Relaxed structures from a DFT study of the reaction BH3(g) → BH2* + H* (dissociative adsorption; BH2 goes to the C atom and H to the Si atom) at an atom of a step's edge and a top atom bonded to it (bare Si and bare C) on otherwise H-covered 4H-SiC(000-1) with bilayer steps

They can include metastable forms and reference structures, such as a clean host or a free molecule. Learned potentials proposed many of the starting structures, and made any amorphous part.

A slab (BC80H73Si80), relaxed in r2SCAN+rVV10 with the first 96 atoms held:
234
Lattice="12.2996 0 0 0 21.3035 0 0 0 25" pbc="T T F"
H 0 0 6
H 3.075 0 6
H 6.15 0 6
H 9.225 0 6
H 1.537 2.663 6
H 4.612 2.663 6
H 7.687 2.663 6
H 10.762 2.663 6
H 0 5.326 6
H 3.075 5.326 6
H 6.15 5.326 6
H 9.225 5.326 6
H 1.537 7.989 6
H 4.612 7.989 6
H 7.687 7.989 6
H 10.762 7.989 6
H 0 10.652 6
H 3.075 10.652 6
H 6.15 10.652 6
H 9.225 10.652 6
H 1.537 13.315 6
H 4.612 13.315 6
H 7.687 13.315 6
H 10.762 13.315 6
H 0 15.978 6
H 3.075 15.978 6
H 6.15 15.978 6
H 9.225 15.978 6
H 1.537 18.641 6
H 4.612 18.641 6
H 7.687 18.641 6
H 10.762 18.641 6
Si 0 0 7.49
Si 3.075 0 7.49
Si 6.15 0 7.49
Si 9.225 0 7.49
Si 1.537 2.663 7.49
Si 4.612 2.663 7.49
Si 7.687 2.663 7.49
Si 10.762 2.663 7.49
Si 0 5.326 7.49
Si 3.075 5.326 7.49
Si 6.15 5.326 7.49
Si 9.225 5.326 7.49
Si 1.537 7.989 7.49
Si 4.612 7.989 7.49
Si 7.687 7.989 7.49
Si 10.762 7.989 7.49
Si 0 10.652 7.49
Si 3.075 10.652 7.49
Si 6.15 10.652 7.49
Si 9.225 10.652 7.49
Si 1.537 13.315 7.49
Si 4.612 13.315 7.49
Si 7.687 13.315 7.49
Si 10.762 13.315 7.49
Si 0 15.978 7.49
Si 3.075 15.978 7.49
Si 6.15 15.978 7.49
Si 9.225 15.978 7.49
Si 1.537 18.641 7.49
Si 4.612 18.641 7.49
Si 7.687 18.641 7.49
Si 10.762 18.641 7.49
C 0 1.775 8.117
C 3.075 1.775 8.117
C 6.15 1.775 8.117
C 9.225 1.775 8.117
C 1.537 4.438 8.117
C 4.612 4.438 8.117
C 7.687 4.438 8.117
C 10.762 4.438 8.117
C 0 7.101 8.117
C 3.075 7.101 8.117
C 6.15 7.101 8.117
C 9.225 7.101 8.117
C 1.537 9.764 8.117
C 4.612 9.764 8.117
C 7.687 9.764 8.117
C 10.762 9.764 8.117
C 0 12.427 8.117
C 3.075 12.427 8.117
C 6.15 12.427 8.117
C 9.225 12.427 8.117
C 1.537 15.09 8.117
C 4.612 15.09 8.117
C 7.687 15.09 8.117
C 10.762 15.09 8.117
C 0 17.753 8.117
C 3.075 17.753 8.117
C 6.15 17.753 8.117
C 9.225 17.753 8.117
C 1.537 20.416 8.117
C 4.612 20.416 8.117
C 7.687 20.416 8.117
C 10.762 20.416 8.117
Si 0 1.778 10.003
Si 3.075 1.779 10.003
Si 6.15 1.777 10.002
Si 9.225 1.778 10.003
Si 1.537 4.441 9.999
Si 4.611 4.44 9.999
Si 7.687 4.438 9.999
Si 10.763 4.44 9.998
Si 0.001 7.104 10.001
Si 3.07 7.109 10.002
Si 6.148 7.096 9.999
Si 9.228 7.102 9.999
Si 1.536 9.76 10.002
Si 4.58 9.772 9.991
Si 7.712 9.769 9.988
Si 10.77 9.761 10
Si 0.003 12.421 9.999
Si 3.072 12.423 10.001
Si 6.144 12.423 9.999
Si 9.231 12.425 9.998
Si 1.538 15.088 10.009
Si 4.611 15.087 10.009
Si 7.686 15.088 10.009
Si 10.764 15.088 10.009
Si 0.001 17.745 10.016
Si 3.075 17.744 10.016
Si 6.15 17.745 10.015
Si 9.225 17.745 10.015
Si 1.538 20.421 9.987
Si 4.612 20.421 9.987
Si 7.687 20.421 9.987
Si 10.762 20.421 9.987
C 1.538 0.889 10.591
C 4.612 0.889 10.591
C 7.687 0.889 10.591
C 10.762 0.889 10.591
C 0 3.554 10.591
C 3.075 3.556 10.592
C 6.149 3.555 10.592
C 9.225 3.555 10.592
C 1.537 6.215 10.583
C 4.613 6.221 10.586
C 7.685 6.22 10.587
C 10.762 6.215 10.582
C 0 8.872 10.632
C 3.069 8.873 10.632
C 6.152 8.886 10.62
C 9.228 8.872 10.631
C 1.536 11.531 10.629
C 4.61 11.535 10.634
C 7.69 11.533 10.629
C 10.763 11.531 10.63
C 0 14.192 10.628
C 3.075 14.194 10.629
C 6.15 14.192 10.629
C 9.225 14.193 10.629
C 0 19.536 10.568
C 3.075 19.536 10.568
C 6.15 19.536 10.568
C 9.225 19.536 10.568
C 1.538 16.864 10.665
C 4.613 16.864 10.665
C 7.687 16.864 10.664
C 10.762 16.865 10.665
H 1.538 0.883 11.692
H 4.612 0.883 11.692
H 7.687 0.883 11.692
H 10.762 0.883 11.692
H 0 3.559 11.692
H 3.074 3.559 11.693
H 6.149 3.555 11.693
H 9.226 3.558 11.693
H 1.538 6.202 11.682
H 4.606 6.206 11.687
H 7.69 6.205 11.688
H 10.765 6.199 11.682
H 0 19.582 11.662
H 3.075 19.582 11.662
H 6.15 19.582 11.662
H 9.225 19.582 11.662
Si 6.111 9.177 12.415
Si 0.009 8.862 12.518
Si 3.085 8.866 12.533
Si 9.238 8.854 12.51
Si 1.538 11.504 12.523
Si 4.605 11.502 12.544
Si 7.694 11.538 12.516
Si 10.77 11.508 12.52
Si 0.002 14.165 12.518
Si 3.077 14.16 12.519
Si 6.148 14.165 12.52
Si 9.226 14.171 12.517
Si 1.539 16.833 12.568
Si 4.613 16.834 12.568
Si 7.687 16.836 12.567
Si 10.763 16.837 12.567
H 3.071 7.455 13.018
H 9.234 7.453 13.03
H 12.293 7.456 13.029
C 1.539 9.73 13.12
C 7.69 9.707 13.129
C 10.762 9.729 13.121
C 0.001 12.391 13.116
C 3.07 12.385 13.119
C 6.152 12.387 13.117
C 9.233 12.388 13.12
C 1.54 15.039 13.116
C 4.612 15.04 13.116
C 7.687 15.041 13.115
C 10.764 15.042 13.116
C 4.607 9.702 13.184
C 0.002 17.591 13.315
C 3.076 17.592 13.315
C 6.15 17.592 13.315
C 9.225 17.593 13.314
H 0.003 18.681 13.303
H 3.076 18.682 13.302
H 6.149 18.682 13.302
H 9.224 18.683 13.302
H 1.568 9.732 14.218
H 7.603 9.738 14.221
H 10.764 9.731 14.22
H 0.001 12.397 14.216
H 3.083 12.369 14.217
H 6.142 12.376 14.217
H 9.23 12.399 14.22
H 1.54 15.026 14.216
H 4.612 15.025 14.217
H 7.687 15.029 14.216
H 10.764 15.031 14.216
H 0.001 17.291 14.372
H 3.076 17.292 14.372
H 6.15 17.292 14.371
H 9.225 17.294 14.371
B 4.617 9.751 14.877
H 3.67 9.084 15.268
H 5.655 9.282 15.317
H 4.487 10.902 15.273
